Relaxed structures: ZnGeO3

In ZnGeO3, one Ge atom in 8 was replaced by Si, Ga or In. All runs used one cell of 40 atoms, in which the atoms and the lattice relaxed.

ZnGeO3 (Pnma), relaxed in r2SCAN:
{"group": "Pnma", "cell": {"a": 5.073, "b": 7.314, "c": 4.992}, "sites": [["Ge", "4a", 0, 0, 0], ["O", "4c", 0.0582, 0.75, 0.1142], ["O", "8d", 0.191, 0.5608, 0.6849], ["Zn", "4c", 0.0392, 0.25, 0.4952]]}

ZnGeO3 (Pnma), relaxed in r2SCAN+D3(BJ)-ATM:
{"group": "Pnma", "cell": {"a": 5.065, "b": 7.298, "c": 4.983}, "sites": [["Ge", "4a", 0, 0, 0], ["O", "4c", 0.0579, 0.75, 0.1144], ["O", "8d", 0.1909, 0.5609, 0.6849], ["Zn", "4c", 0.0398, 0.25, 0.4949]]}

Si substituting for Ge in ZnGeO3 (Pnma), 1 in 8, relaxed in r2SCAN:
40
Lattice="-5.0496 -0.0148 -4.9639 5.059 0.018 -4.9733 -0.0239 -7.2751 0.0023" pbc="T T T"
O 0.268 -1.753 -9.402
O -0.96 -6.875 -8.432
O -0.957 -4.074 -8.368
Zn 0.179 -5.486 -7.499
Zn -0.195 -1.803 -7.452
O -2.808 -5.464 -6.883
O 2.219 -5.456 -6.893
O 0.96 -3.181 -6.538
O 1 -0.454 -6.514
O -1.574 -3.19 -5.882
O 3.48 -3.202 -5.88
O -1.547 -0.448 -5.903
O 3.568 -0.408 -5.867
O -0.299 -5.46 -5.548
Ge -0.007 -3.636 -4.967
Zn -2.749 -1.806 -4.992
Zn 2.34 -1.785 -5.007
Ge 0.005 0.002 -4.969
Zn -2.355 -5.486 -4.928
Zn 2.735 -5.466 -4.943
O 0.284 -1.811 -4.387
O -3.583 -6.864 -4.068
O -3.494 -4.07 -4.055
O 1.56 -4.082 -4.053
O 1.533 -6.824 -4.032
O -1.014 -6.818 -3.421
O -0.974 -4.091 -3.397
O 2.794 -1.807 -3.052
O -2.234 -1.816 -3.042
Zn 0.18 -5.469 -2.483
Ge -2.537 -3.645 -2.481
Ge 2.518 -3.629 -2.486
Ge -2.525 -0.007 -2.482
Ge 2.53 0.009 -2.487
Zn -0.193 -1.786 -2.436
O 0.943 -3.198 -1.567
O 0.946 -0.397 -1.503
O -0.282 -5.519 -0.533
Ge -0.012 -3.638 0.001
Si 0 0 0

Si substituting for Ge in ZnGeO3 (Pnma), 1 in 8, relaxed in PBEsol:
40
Lattice="-5.0496 -0.0158 -4.9781 5.0611 0.0191 -4.9897 -0.0254 -7.3005 0.0025" pbc="T T T"
O 0.286 -1.756 -9.427
O -0.952 -6.896 -8.451
O -0.949 -4.098 -8.386
Zn 0.177 -5.507 -7.519
Zn -0.193 -1.809 -7.48
O -2.829 -5.483 -6.898
O 2.2 -5.475 -6.908
O 0.953 -3.185 -6.566
O 0.996 -0.466 -6.54
O -1.581 -3.193 -5.892
O 3.472 -3.206 -5.89
O -1.555 -0.457 -5.912
O 3.567 -0.416 -5.878
O -0.319 -5.48 -5.572
Zn 2.736 -5.484 -4.963
Ge -0.007 -3.649 -4.983
Zn -2.749 -1.814 -5.003
Zn 2.342 -1.788 -5.02
Ge 0.006 0.002 -4.984
Zn -2.356 -5.509 -4.946
O 0.305 -1.817 -4.394
O -3.581 -6.882 -4.087
O 1.541 -6.84 -4.053
O -3.486 -4.091 -4.075
O 1.567 -4.104 -4.073
O -1.01 -6.831 -3.426
O -0.967 -4.113 -3.399
O -2.214 -1.822 -3.057
O 2.815 -1.814 -3.068
Zn 0.179 -5.488 -2.485
Ge -2.537 -3.658 -2.488
Ge 2.518 -3.641 -2.494
Ge -2.525 -0.008 -2.489
Ge 2.531 0.01 -2.495
Zn -0.191 -1.79 -2.447
O 0.935 -3.199 -1.579
O 0.938 -0.401 -1.515
O -0.3 -5.541 -0.538
Ge -0.013 -3.65 0.001
Si 0 0 0

Si substituting for Ge in ZnGeO3 (Pnma), 1 in 8, relaxed in r2SCAN+D3(BJ)-ATM:
40
Lattice="-5.0425 -0.0146 -4.9544 5.0517 0.0177 -4.9636 -0.0236 -7.2591 0.0023" pbc="T T T"
O 0.266 -1.749 -9.383
O -0.959 -6.859 -8.416
O -0.955 -4.065 -8.351
Zn 0.182 -5.474 -7.486
Zn -0.198 -1.8 -7.436
O -2.804 -5.452 -6.869
O 2.217 -5.444 -6.878
O 0.958 -3.174 -6.525
O 0.998 -0.454 -6.501
O -1.573 -3.183 -5.87
O 3.474 -3.194 -5.869
O -1.545 -0.448 -5.892
O 3.563 -0.408 -5.857
O -0.297 -5.448 -5.539
Ge -0.007 -3.628 -4.958
Zn -2.749 -1.802 -4.984
Zn 2.334 -1.782 -4.998
Ge 0.005 0.002 -4.959
Zn -2.348 -5.474 -4.917
Zn 2.734 -5.454 -4.932
O 0.283 -1.808 -4.377
O -3.577 -6.848 -4.059
O 1.531 -6.808 -4.024
O -3.489 -4.061 -4.047
O 1.558 -4.073 -4.045
O -1.012 -6.802 -3.415
O -0.972 -4.082 -3.391
O -2.232 -1.812 -3.038
O 2.789 -1.803 -3.047
Zn 0.183 -5.456 -2.48
Ge -2.533 -3.637 -2.476
Ge 2.514 -3.621 -2.481
Ge -2.521 -0.007 -2.477
Ge 2.526 0.009 -2.482
Zn -0.196 -1.782 -2.429
O 0.941 -3.191 -1.565
O 0.945 -0.397 -1.5
O -0.281 -5.507 -0.533
Ge -0.012 -3.63 0.001
Si 0 0 0

Ga substituting for Ge in ZnGeO3 (Pnma), 1 in 8, spin-polarized, relaxed in r2SCAN:
40
Lattice="-5.0918 0.0112 -4.9845 5.0903 -0.0129 -4.9829 0.0176 -7.3497 -0.0013" pbc="T T T"
O 0.316 -1.908 -9.388
O -1.01 -6.861 -8.377
O -0.979 -4.135 -8.394
Zn 0.228 -5.536 -7.519
Zn -0.193 -1.846 -7.466
O -2.86 -5.499 -6.897
O 2.269 -5.504 -6.873
O 0.934 -0.437 -6.572
O 0.983 -3.216 -6.546
O 3.478 -0.468 -5.957
O -1.568 -3.213 -5.901
O 3.538 -3.192 -5.933
O -1.577 -0.437 -5.885
O -0.295 -5.506 -5.564
Zn -2.339 -5.515 -4.957
Ge 0.008 -3.676 -4.984
Zn -2.787 -1.806 -5.035
Zn 2.355 -1.836 -5.012
Ge -0.001 -0.001 -4.984
Zn 2.803 -5.546 -4.933
O 0.311 -1.845 -4.404
O 1.593 -6.914 -4.084
O 1.584 -4.138 -4.068
O -3.462 -6.883 -4.012
O -3.522 -4.159 -4.035
O -0.918 -6.914 -3.397
O -0.967 -4.136 -3.422
O 2.876 -1.852 -3.072
O -2.253 -1.847 -3.096
Zn 0.209 -5.506 -2.503
Ge -2.537 -3.669 -2.493
Ge 2.554 -3.681 -2.492
Ge -2.546 0.006 -2.492
Ge 2.545 -0.006 -2.491
Zn -0.212 -1.815 -2.45
O 0.995 -3.217 -1.575
O 1.026 -0.491 -1.591
O -0.3 -5.444 -0.581
Ge 0.009 -3.675 -0.001
Ga 0 0 0

Ga substituting for Ge in ZnGeO3 (Pnma), 1 in 8, spin-polarized, relaxed in PBEsol:
40
Lattice="-5.092 0.0106 -5.0019 5.0903 -0.013 -5.0002 0.0172 -7.3708 -0.0018" pbc="T T T"
O 0.332 -1.911 -9.418
O -1.004 -6.873 -8.404
O -0.97 -4.153 -8.414
Zn 0.226 -5.554 -7.541
Zn -0.189 -1.852 -7.5
O -2.88 -5.516 -6.917
O 2.248 -5.52 -6.894
O 0.976 -3.216 -6.576
O 0.923 -0.443 -6.605
O 3.473 -0.475 -5.969
O -1.578 -3.215 -5.913
O 3.531 -3.193 -5.947
O -1.586 -0.443 -5.896
O -0.316 -5.522 -5.588
Zn 2.799 -5.563 -4.955
Zn -2.342 -5.534 -4.98
Ge 0.008 -3.687 -5.002
Zn -2.784 -1.81 -5.049
Zn 2.358 -1.839 -5.024
Ge -0.001 -0.001 -5.001
O 0.332 -1.852 -4.416
O 1.601 -6.93 -4.108
O -3.516 -4.18 -4.057
O 1.593 -4.158 -4.091
O -3.457 -6.898 -4.035
O -0.908 -6.93 -3.399
O -0.96 -4.157 -3.428
O -2.232 -1.853 -3.11
O 2.896 -1.857 -3.087
Zn 0.205 -5.522 -2.504
Ge -2.537 -3.68 -2.502
Ge 2.554 -3.692 -2.501
Zn -0.211 -1.819 -2.463
Ge -2.546 0.005 -2.501
Ge 2.545 -0.007 -2.5
O 0.985 -3.22 -1.59
O 1.02 -0.5 -1.6
O -0.317 -5.462 -0.586
Ge 0.009 -3.685 -0.001
Ga 0 0 0

Ga substituting for Ge in ZnGeO3 (Pnma), 1 in 8, spin-polarized, relaxed in r2SCAN+D3(BJ)-ATM:
40
Lattice="-5.0844 0.0106 -4.9745 5.0828 -0.0122 -4.9729 0.0167 -7.3336 -0.0012" pbc="T T T"
O 0.314 -1.902 -9.367
O -1.01 -6.845 -8.361
O -0.978 -4.127 -8.377
Zn 0.231 -5.525 -7.506
Zn -0.197 -1.841 -7.448
O -2.856 -5.488 -6.881
O 2.266 -5.492 -6.858
O 0.933 -0.437 -6.558
O 0.981 -3.208 -6.533
O -1.566 -3.205 -5.889
O 3.532 -3.185 -5.921
O 3.474 -0.469 -5.945
O -1.574 -0.437 -5.874
O -0.294 -5.494 -5.555
Ge 0.008 -3.668 -4.974
Zn -2.787 -1.801 -5.027
Zn 2.347 -1.832 -5.003
Ge -0.001 -0.001 -4.974
Zn -2.332 -5.504 -4.945
Zn 2.802 -5.534 -4.921
O 0.309 -1.841 -4.394
O 1.589 -6.898 -4.075
O 1.581 -4.13 -4.059
O -3.459 -6.867 -4.004
O -3.516 -4.151 -4.028
O -0.918 -6.898 -3.391
O -0.966 -4.127 -3.415
O -2.251 -1.843 -3.091
O 2.871 -1.848 -3.067
Zn 0.212 -5.495 -2.5
Ge -2.534 -3.662 -2.488
Ge 2.55 -3.673 -2.487
Ge -2.542 0.005 -2.487
Ge 2.541 -0.006 -2.486
Zn -0.216 -1.811 -2.443
O 0.993 -3.208 -1.571
O 1.025 -0.49 -1.587
O -0.298 -5.433 -0.582
Ge 0.008 -3.667 -0.001
Ga 0 0 0

In substituting for Ge in ZnGeO3 (Pnma), 1 in 8, spin-polarized, relaxed in r2SCAN:
40
Lattice="-5.1266 0.0502 -5.0349 5.121 -0.0711 -5.0295 0.0884 -7.4203 -0.0154" pbc="T T T"
O 0.407 -2.032 -9.447
O -0.968 -4.157 -8.472
O -0.984 -6.837 -8.38
Zn 0.263 -5.524 -7.542
Zn -0.173 -1.923 -7.524
O 2.318 -5.561 -6.953
O -2.877 -5.546 -6.97
O 0.879 -0.421 -6.697
O 1.023 -3.28 -6.609
O -1.549 -3.278 -5.957
O 3.619 -3.223 -6.013
O 3.337 -0.51 -5.997
O -1.581 -0.455 -5.925
O -0.261 -5.563 -5.589
Zn -2.732 -1.842 -5.075
Zn 2.815 -5.599 -5.005
Zn -2.29 -5.486 -5.038
Ge 0.041 -3.721 -5.04
Zn 2.373 -1.955 -5.041
Ge -0.003 -0.01 -5.032
O 0.343 -1.878 -4.491
O 1.664 -6.986 -4.155
O -3.254 -6.932 -4.082
O -3.536 -4.218 -4.067
O 1.632 -4.163 -4.123
O -0.94 -4.161 -3.471
O -0.796 -7.02 -3.383
O -2.235 -1.88 -3.127
O 2.96 -1.896 -3.11
Zn 0.255 -5.519 -2.556
Ge -2.519 -3.685 -2.525
Ge 2.605 -3.746 -2.522
Zn -0.18 -1.917 -2.538
Ge -2.563 0.025 -2.517
Ge 2.561 -0.036 -2.515
O 1.067 -0.604 -1.7
O 1.051 -3.284 -1.608
O -0.324 -5.409 -0.633
Ge 0.044 -3.71 -0.008
In 0 0 0

In substituting for Ge in ZnGeO3 (Pnma), 1 in 8, spin-polarized, relaxed in PBEsol:
40
Lattice="-5.1282 0.0508 -5.048 5.1217 -0.0722 -5.0415 0.0894 -7.4421 -0.0158" pbc="T T T"
O 0.428 -2.036 -9.467
O -0.955 -4.165 -8.479
O -0.987 -6.834 -8.412
Zn 0.263 -5.544 -7.559
Zn -0.169 -1.926 -7.549
O -2.896 -5.567 -6.983
O 2.298 -5.577 -6.965
O 0.865 -0.419 -6.729
O 1.02 -3.274 -6.627
O -1.565 -3.283 -5.959
O 3.623 -3.217 -6.027
O 3.324 -0.507 -5.995
O -1.582 -0.464 -5.942
O -0.277 -5.578 -5.609
Zn -2.293 -5.498 -5.056
Ge 0.041 -3.732 -5.053
Zn -2.732 -1.836 -5.085
Zn 2.815 -5.627 -5.02
Zn 2.376 -1.966 -5.05
Ge -0.003 -0.011 -5.045
O 0.36 -1.885 -4.496
O 1.665 -6.999 -4.163
O -3.241 -6.956 -4.11
O -3.54 -4.247 -4.078
O 1.648 -4.181 -4.146
O -0.937 -4.19 -3.478
O -0.782 -7.044 -3.376
O -2.216 -1.887 -3.14
O 2.979 -1.897 -3.123
Zn 0.251 -5.537 -2.556
Ge 2.606 -3.757 -2.529
Ge -2.519 -3.696 -2.532
Zn -0.18 -1.92 -2.547
Ge -2.564 0.025 -2.524
Ge 2.561 -0.036 -2.521
O 1.07 -0.629 -1.693
O 1.037 -3.299 -1.626
O -0.345 -5.427 -0.638
Ge 0.045 -3.721 -0.008
In 0 0 0

In substituting for Ge in ZnGeO3 (Pnma), 1 in 8, spin-polarized, relaxed in r2SCAN+D3(BJ)-ATM:
40
Lattice="-5.1177 0.0497 -5.0258 5.1131 -0.0692 -5.0213 0.0868 -7.4023 -0.0144" pbc="T T T"
O 0.407 -2.025 -9.428
O -0.965 -4.146 -8.457
O -0.981 -6.819 -8.364
Zn 0.265 -5.51 -7.529
Zn -0.175 -1.916 -7.51
O -2.872 -5.532 -6.957
O 2.315 -5.548 -6.94
O 0.877 -0.42 -6.686
O 1.02 -3.272 -6.598
O 3.611 -3.214 -6.002
O 3.33 -0.506 -5.984
O -1.547 -3.27 -5.946
O -1.579 -0.453 -5.916
O -0.259 -5.55 -5.578
Zn -2.73 -1.837 -5.067
Zn 2.812 -5.585 -4.994
Zn -2.284 -5.472 -5.029
Ge 0.041 -3.711 -5.031
Zn 2.366 -1.95 -5.033
Ge -0.002 -0.01 -5.024
O 0.341 -1.872 -4.484
O 1.662 -6.968 -4.145
O -3.248 -6.915 -4.077
O -3.529 -4.208 -4.06
O 1.629 -4.152 -4.115
O -0.938 -4.15 -3.464
O -0.795 -7.002 -3.375
O -2.232 -1.873 -3.121
O 2.954 -1.89 -3.105
Zn 0.257 -5.505 -2.552
Ge -2.515 -3.676 -2.52
Ge 2.6 -3.736 -2.518
Zn -0.183 -1.912 -2.533
Ge -2.559 0.025 -2.513
Ge 2.557 -0.035 -2.511
O 1.063 -0.603 -1.697
O 1.047 -3.276 -1.604
O -0.324 -5.397 -0.633
Ge 0.043 -3.701 -0.007
In 0 0 0
